Relaxed structures from a DFT study of gaseous PHMe2; name: dimethylphosphine

They can include metastable forms and fragments. An ion may have rearranged or come apart. Learned potentials proposed many of the starting structures.

The neutral form of PHMe2 (2 C, 7 H and 1 P atoms, singlet), relaxed in ωB97X-D3(BJ):
10
pbc="F F F"
P -0.778 0.203 -0.706
H -1.714 0.615 0.275
C 0.622 1.271 -0.157
H 1.52 0.992 -0.714
H 0.829 1.183 0.912
H 0.398 2.314 -0.391
C -0.294 -1.391 0.087
H -0.017 -1.274 1.137
H -1.121 -2.1 0.013
H 0.554 -1.813 -0.456

The cation of PHMe2 (2 C, 7 H and 1 P atoms, charge +1, doublet), relaxed in ωB97X-D3(BJ):
10
pbc="F F F"
P -0.776 0.114 0.085
H -1.413 0.539 1.26
C -0.032 -1.498 0.292
H 0.768 -1.418 1.038
H 0.385 -1.836 -0.658
H -0.785 -2.207 0.643
C 0.297 1.384 -0.571
H 1.108 1.558 0.146
H 0.716 1.056 -1.524
H -0.269 2.307 -0.71
